Relaxed surfaces of Mn2SiO4 (Pnma)

Miller indices refer to the conventional cell with roughly a = 10.6 Å, b = 6.3 Å, c = 4.9 Å. A slab's termination, or an adsorbate's site, needn't be the most stable one. Unless it was free, the lattice is the bulk crystal's, which may come from another functional.

A (100) slab (8 Mn, 16 O and 4 Si atoms), relaxed in r2SCAN+U:
28
Lattice="4.9028 0 0 0 6.2733 0 0 0 24.2086" pbc="T T F"
Mn 2.794 4.705 7.551
O 3.407 0.236 7.718
O 3.407 2.9 7.718
Si 2.784 1.568 8.422
O 1.19 1.568 8.601
O 1.369 4.705 9.006
Mn 0.011 0.046 9.452
Mn 0.011 3.091 9.452
O 3.508 1.568 9.932
O 3.689 4.705 10.407
Si 2.074 4.705 10.53
O 1.397 3.399 11.237
O 1.397 6.011 11.237
Mn 2.383 1.568 11.747
Mn 4.834 4.705 12.461
O 3.849 0.262 12.971
O 3.849 2.875 12.971
Si 4.525 1.568 13.679
O 1.237 1.568 13.801
O 1.056 4.705 14.276
Mn 2.462 3.182 14.756
Mn 2.462 6.228 14.756
O 3.82 1.568 15.202
O 3.641 4.705 15.607
Si 0.332 4.705 15.787
O 0.955 3.373 16.49
O 0.955 6.037 16.49
Mn 0.341 1.568 16.658
